Relaxed structures: P63/mmc Hf2S(10-10) on Fm-3m TaC(100)

3 cells of Hf2S(10-10) on 12 of TaC(100), with [1-210] along [01-2]; the film is strained by +3.7% and −2.9% in the plane and −0.3% along its normal. The learned potential PET-MAD placed the film on the substrate, for up to three pairs of terminations. DFT then relaxed up to 6 Å on each side of the interface, with the rest of the substrate held and the rest of the film rigid, and the same atoms of each slab alone.

The interface (72 C, 48 Hf, 24 S and 72 Ta atoms), relaxed in r2SCAN+rVV10:
216
Lattice="3.1504 9.4512 0 -12.6015 0 0 0 0 38.4" pbc="T T F"
C -12.598 0.003 7.172
C -9.447 0.003 7.172
C -6.297 0.003 7.172
C -3.147 0.003 7.172
C -9.447 3.153 7.172
C -6.297 3.153 7.172
C -3.147 3.153 7.172
C 0.004 3.153 7.172
C -9.447 6.303 7.172
C -6.297 6.303 7.172
C -3.147 6.303 7.172
C 0.004 6.303 7.172
Ta -11.022 1.579 7.394
Ta -7.872 1.579 7.394
Ta -4.721 1.579 7.394
Ta -1.571 1.579 7.394
Ta -11.022 4.73 7.394
Ta -7.872 4.73 7.394
Ta -4.721 4.73 7.394
Ta -1.571 4.73 7.394
Ta -7.872 7.88 7.394
Ta -4.721 7.88 7.394
Ta -1.571 7.88 7.394
Ta 1.579 7.88 7.394
Ta -9.451 0 9.531
Ta -6.3 0 9.531
Ta -3.15 0 9.531
Ta 0 0 9.531
C -11.026 1.576 9.452
C -7.875 1.576 9.452
C -4.725 1.576 9.452
C -1.574 1.576 9.452
Ta -9.451 3.15 9.531
Ta -6.3 3.15 9.531
Ta -3.15 3.15 9.531
Ta 0 3.15 9.531
C -7.875 4.726 9.452
C -4.725 4.726 9.452
C -1.574 4.726 9.452
C 1.576 4.726 9.452
Ta -9.451 6.301 9.531
Ta -6.3 6.301 9.531
Ta -3.15 6.301 9.531
Ta 0 6.301 9.531
C -7.875 7.876 9.452
C -4.725 7.876 9.452
C -1.575 7.876 9.452
C 1.576 7.876 9.452
C -9.451 0 11.703
C -6.301 0 11.703
C -3.15 0 11.703
C 0 0 11.703
Ta -11.026 1.575 11.703
Ta -7.876 1.575 11.703
Ta -4.726 1.575 11.703
Ta -1.575 1.575 11.703
C -9.451 3.15 11.703
C -6.301 3.15 11.703
C -3.15 3.15 11.703
C 0 3.15 11.703
Ta -7.876 4.726 11.703
Ta -4.726 4.726 11.703
Ta -1.575 4.726 11.703
Ta 1.575 4.726 11.703
C -9.451 6.301 11.703
C -6.301 6.301 11.703
C -3.15 6.301 11.703
C 0 6.301 11.703
Ta -7.876 7.876 11.703
Ta -4.726 7.876 11.703
Ta -1.575 7.876 11.703
Ta 1.575 7.876 11.703
Ta -6.301 0.003 13.938
C -7.883 1.577 13.925
C -4.722 1.57 13.877
C -1.571 1.578 13.915
Ta -6.298 3.16 13.942
Ta -3.171 3.159 13.919
C -11.022 4.719 13.93
C -7.886 4.733 13.927
C -4.732 4.737 13.903
C -1.565 4.719 13.906
Ta -6.299 6.3 13.946
Ta -3.145 6.299 13.936
Ta 0.015 6.298 13.949
C -7.873 7.871 13.938
C -4.73 7.879 13.912
C -1.576 7.871 13.899
C 1.578 7.88 13.925
Ta 0.016 9.437 13.939
C -11.029 1.574 13.95
Ta 0.002 3.147 13.952
Ta -9.452 3.153 13.964
Ta -9.461 6.32 13.961
Ta -9.444 9.44 13.962
Ta -6.311 9.448 13.967
C -3.164 0.015 16.102
Ta -4.754 1.627 16.061
C -3.128 3.135 16.076
C -6.323 3.17 16.124
Ta -4.736 4.716 16.14
Ta -1.584 4.715 16.137
C -6.318 6.322 16.139
C -3.148 6.301 16.125
C 0.004 6.275 16.119
Ta -1.527 7.831 16.124
Ta 1.584 7.868 16.082
C -6.29 9.44 16.144
C -3.147 9.447 16.108
Ta -1.538 1.509 16.19
Ta -11.021 1.567 16.154
Ta -7.884 1.609 16.168
C 0.002 3.139 16.171
C -9.466 3.167 16.165
Ta -7.891 4.725 16.186
Ta 1.581 4.761 16.204
C -9.448 6.299 16.214
Ta -7.945 7.893 16.223
Ta -4.716 7.874 16.155
C 3.15 9.449 16.233
Ta -3.26 0.043 18.168
Ta -6.271 0.063 18.219
Ta -3.131 3.138 18.209
Ta -6.296 3.156 18.243
Ta -9.422 0.01 18.266
C -4.719 1.579 18.288
Ta -9.5 3.135 18.302
Ta 0.001 6.184 18.252
Ta -6.315 6.324 18.275
Ta -3.143 6.355 18.263
C -1.617 1.493 18.436
Ta 0.019 3.074 18.37
C -1.565 4.69 18.403
C -4.76 4.781 18.399
Ta -9.492 6.344 18.424
C -4.686 7.926 18.39
C -1.491 7.858 18.423
Ta -12.485 0.091 18.464
C -11.024 4.672 18.474
C -7.929 4.727 18.454
C -7.85 7.89 18.545
C -7.863 1.585 18.588
C -10.98 1.568 19.03
C 1.442 7.222 19.732
S -3.605 3.089 20.532
Hf -4.566 8.275 20.616
Hf -2.2 1.155 20.668
Hf -1.468 4.406 20.692
Hf -8.025 4.47 20.711
Hf -5.086 5.029 20.714
Hf -7.32 7.621 20.749
Hf -0.541 7.619 20.662
Hf 1.51 5.059 20.782
S -3.007 6.416 20.778
S -2.399 9.389 20.757
Hf -9.122 1.455 20.85
Hf -6.139 2.201 21.155
Hf 0.535 2.019 21.376
Hf 2.485 8.156 21.441
S -10.846 0.036 22.418
S -9.917 3.275 22.369
S -8.716 6.259 22.437
S -3.851 1.469 22.768
S -2.699 4.586 22.921
S -1.602 7.742 22.931
Hf -6.173 0.301 23.526
Hf -4.031 6.666 23.528
Hf -1.575 2.547 23.613
Hf -0.467 5.7 23.573
Hf 0.518 8.897 23.611
Hf -5.1 3.559 23.664
Hf -7.99 2.597 24.217
Hf -5.871 8.893 24.229
Hf -6.921 5.767 24.276
Hf -12.401 0.38 24.459
Hf -11.354 3.534 24.459
Hf -10.308 6.674 24.456
S -3.34 3.044 25.428
S -2.289 6.194 25.428
S -1.239 9.345 25.428
S -10.165 1.471 25.466
S -9.114 4.621 25.466
S -8.064 7.771 25.466
Hf -2.156 0.988 26.42
Hf -5.571 1.952 26.425
Hf -1.106 4.138 26.42
Hf -4.521 5.102 26.425
Hf -0.056 7.288 26.42
Hf -3.471 8.253 26.425
Hf -8.451 0.973 27.362
Hf -11.877 1.969 27.364
Hf -7.401 4.123 27.362
Hf -10.827 5.119 27.364
Hf -6.351 7.274 27.362
Hf -9.776 8.27 27.364
S -9.639 3.046 28.322
S -8.589 6.197 28.322
S -7.539 9.347 28.322
S -3.862 1.47 28.499
S -2.812 4.62 28.499
S -1.762 7.771 28.499
Hf -6.25 0.412 29.234
Hf -1.476 2.525 29.238
Hf -5.2 3.563 29.234
Hf -0.426 5.675 29.238
Hf -4.15 6.713 29.234
Hf 0.624 8.825 29.238
Hf -12.345 0.347 30.236
Hf -7.982 2.596 30.235
Hf -11.294 3.497 30.236
Hf -6.932 5.746 30.235
Hf -10.244 6.648 30.236
Hf -5.881 8.896 30.235
S -10.162 1.473 31.311
S -9.111 4.623 31.311
S -8.061 7.774 31.311

The strained slab of P63/mmc Hf2S(10-10) alone (48 Hf and 24 S atoms), relaxed in r2SCAN+rVV10:
72
Lattice="3.1504 9.4512 0 -12.6015 0 0 0 0 25.6" pbc="T T F"
S -3.333 3.017 6.904
S -2.283 6.167 6.904
S -1.233 9.318 6.904
Hf -2.213 1.002 8.011
Hf -5.503 1.881 8.011
Hf -1.163 4.152 8.011
Hf -4.453 5.032 8.011
Hf -0.113 7.303 8.011
Hf -3.403 8.182 8.011
Hf -8.301 0.929 8.994
Hf 0.586 1.954 8.995
Hf -7.251 4.08 8.994
Hf 1.636 5.104 8.994
Hf -6.201 7.23 8.994
Hf 2.686 8.255 8.994
S -9.633 3.017 9.747
S -8.583 6.167 9.747
S -7.533 9.318 9.747
S -3.859 1.441 9.923
S -2.809 4.592 9.923
S -1.759 7.742 9.923
Hf -6.093 0.349 10.923
Hf -1.625 2.533 10.921
Hf -5.043 3.499 10.923
Hf -0.574 5.683 10.921
Hf -3.992 6.65 10.923
Hf 0.476 8.834 10.921
Hf -12.369 0.356 11.828
Hf -7.948 2.528 11.829
Hf -11.319 3.506 11.829
Hf -6.898 5.678 11.829
Hf -10.269 6.656 11.828
Hf -5.848 8.828 11.829
S -10.159 1.442 12.816
S -3.334 3.015 12.779
S -9.109 4.592 12.816
S -2.284 6.165 12.779
S -8.059 7.742 12.816
S -1.233 9.316 12.779
Hf -2.15 0.959 13.77
Hf -5.565 1.923 13.775
Hf -1.1 4.109 13.77
Hf -4.515 5.073 13.775
Hf -0.05 7.259 13.77
Hf -3.465 8.224 13.775
Hf -8.445 0.944 14.712
Hf -11.871 1.94 14.714
Hf -7.395 4.095 14.712
Hf -10.821 5.09 14.714
Hf -6.345 7.245 14.712
Hf -9.771 8.241 14.714
S -9.634 3.017 15.672
S -8.584 6.168 15.672
S -7.533 9.318 15.672
S -3.857 1.441 15.85
S -2.807 4.591 15.85
S -1.756 7.742 15.85
Hf -6.245 0.383 16.584
Hf -1.471 2.496 16.589
Hf -5.195 3.534 16.584
Hf -0.421 5.646 16.589
Hf -4.144 6.684 16.584
Hf 0.63 8.796 16.589
Hf -12.339 0.318 17.587
Hf -7.976 2.567 17.585
Hf -11.289 3.468 17.587
Hf -6.926 5.717 17.585
Hf -10.239 6.619 17.587
Hf -5.876 8.867 17.585
S -10.156 1.444 18.661
S -9.106 4.594 18.661
S -8.056 7.745 18.661
